Relaxed structures: Pm-3m LiTl(110) on P63/mmc Ru(10-11)

4 cells of LiTl(110) on 5 of Ru(10-11), with [1-1-2] along [4-51-3]; the film is strained by +0.3% and −1.6% in the plane and +0.7% along its normal. The learned potential PET-MAD placed the film on the substrate, for up to three pairs of terminations. DFT then relaxed up to 6 Å on each side of the interface, with the rest of the substrate held and the rest of the film rigid, and the same atoms of each slab alone.

The interface (20 Li, 60 Ru and 20 Tl atoms), relaxed in r2SCAN+rVV10:
100
Lattice="-6.7479 -4.8653 0 6.7479 -4.8653 0 0 0 35.84" pbc="T T F"
Ru -5.4 -5.038 6.765
Ru -2.7 -5.038 6.765
Ru -0.001 -5.038 6.765
Ru 2.698 -5.038 6.765
Ru 5.397 -5.038 6.765
Ru -1.35 -7.259 7.049
Ru 1.349 -7.259 7.049
Ru -2.699 -2.393 7.049
Ru 0 -2.393 7.049
Ru 2.699 -2.393 7.049
Ru -0.002 -8.813 8.721
Ru -4.051 -3.947 8.721
Ru -1.352 -3.947 8.721
Ru 1.348 -3.947 8.721
Ru 4.047 -3.947 8.721
Ru -2.7 -6.187 9.025
Ru 0 -6.187 9.025
Ru 2.699 -6.187 9.025
Ru -1.35 -1.321 9.025
Ru 1.349 -1.321 9.025
Ru -1.35 -7.674 10.775
Ru 1.349 -7.674 10.775
Ru -2.7 -2.808 10.775
Ru -0.001 -2.808 10.775
Ru 2.698 -2.808 10.775
Ru -4.049 -5.054 11.111
Ru -1.35 -5.054 11.111
Ru 1.349 -5.054 11.111
Ru 4.048 -5.054 11.111
Ru -0.001 -0.188 11.111
Ru -2.7 -6.558 12.802
Ru 0 -6.559 12.806
Ru 2.699 -6.558 12.802
Ru -1.351 -1.69 12.797
Ru 1.35 -1.69 12.797
Ru -5.4 -3.935 13.14
Ru -2.703 -3.94 13.146
Ru 0 -3.94 13.147
Ru 2.702 -3.94 13.147
Ru 5.399 -3.935 13.141
Ru -4.05 -5.406 14.861
Ru -1.347 -5.389 14.86
Ru 1.346 -5.389 14.86
Ru 4.049 -5.405 14.861
Ru 0 -0.553 14.858
Ru 0 -7.656 15.218
Ru 2.7 -7.65 15.209
Ru -2.7 -7.65 15.209
Ru -1.347 -2.788 15.2
Ru 1.347 -2.789 15.2
Ru -5.409 -4.342 16.866
Ru -2.712 -4.335 16.876
Ru 0 -4.348 16.89
Ru 2.711 -4.335 16.877
Ru 5.409 -4.341 16.866
Ru -4.026 -6.546 17.153
Ru -1.343 -6.536 17.168
Ru 1.344 -6.537 17.169
Ru 4.027 -6.546 17.153
Ru 0 -1.7 17.152
Tl -1.566 -3.141 19.243
Tl 1.556 -3.14 19.242
Tl -1.899 -8.088 19.364
Tl 1.879 -8.091 19.369
Li -0.004 -5.651 19.438
Li -3.174 -5.527 19.436
Li 3.168 -5.532 19.438
Li -0.015 -0.517 19.409
Li -0.004 -3.142 21.731
Li -0.005 -8.031 21.79
Tl -5.047 -5.552 21.849
Li -3.276 -3.154 21.768
Li 3.27 -3.154 21.769
Tl -1.671 -5.629 21.911
Tl 1.662 -5.628 21.912
Tl 5.038 -5.552 21.853
Tl -1.69 -8.088 24.292
Tl 1.684 -8.088 24.292
Li -3.377 -5.655 24.292
Li -0.003 -5.655 24.292
Li 3.371 -5.655 24.292
Tl -1.69 -3.223 24.292
Tl 1.684 -3.223 24.292
Li -0.003 -0.79 24.292
Li -0.01 -8.085 26.607
Li -3.384 -3.219 26.607
Li -0.01 -3.219 26.607
Li 3.364 -3.219 26.607
Tl -5.072 -5.651 26.795
Tl -1.697 -5.651 26.795
Tl 1.676 -5.651 26.795
Tl 5.05 -5.651 26.795
Tl -1.701 -8.086 29.081
Tl 1.673 -8.086 29.081
Tl -1.701 -3.221 29.081
Tl 1.673 -3.221 29.081
Li -3.389 -5.654 29.186
Li -0.015 -5.654 29.186
Li 3.359 -5.654 29.186
Li -0.015 -0.789 29.186

The strained slab of Pm-3m LiTl(110) alone (20 Li and 20 Tl atoms), relaxed in r2SCAN+rVV10:
40
Lattice="-6.7479 -4.8653 0 6.7479 -4.8653 0 0 0 23.04" pbc="T T F"
Tl -1.684 -8.034 6.567
Tl 1.691 -8.034 6.567
Li -3.371 -5.602 6.609
Li 0.003 -5.603 6.61
Li 3.378 -5.602 6.609
Tl -1.683 -3.169 6.567
Tl 1.69 -3.169 6.567
Li 0.003 -0.736 6.609
Li 0.004 -8.041 9.111
Tl -5.057 -5.61 9.055
Tl -1.683 -5.61 9.055
Tl 1.691 -5.61 9.055
Tl 5.065 -5.61 9.055
Li -3.369 -3.176 9.112
Li 0.004 -3.177 9.112
Li 3.378 -3.176 9.112
Tl -1.68 -8.057 11.525
Tl 1.694 -8.057 11.525
Li -3.367 -5.625 11.525
Li 0.007 -5.625 11.525
Li 3.381 -5.625 11.525
Tl -1.68 -3.192 11.525
Tl 1.694 -3.192 11.525
Li 0.007 -0.759 11.525
Li 0 -8.054 13.84
Li -3.373 -3.188 13.84
Li 0 -3.188 13.84
Li 3.374 -3.188 13.84
Tl -5.061 -5.62 14.029
Tl -1.687 -5.62 14.029
Tl 1.686 -5.62 14.029
Tl 5.061 -5.62 14.029
Tl -1.691 -8.055 16.314
Tl 1.683 -8.055 16.314
Tl -1.691 -3.19 16.314
Tl 1.683 -3.19 16.314
Li -3.378 -5.623 16.419
Li -0.005 -5.623 16.419
Li 3.369 -5.623 16.419
Li -0.004 -0.758 16.419
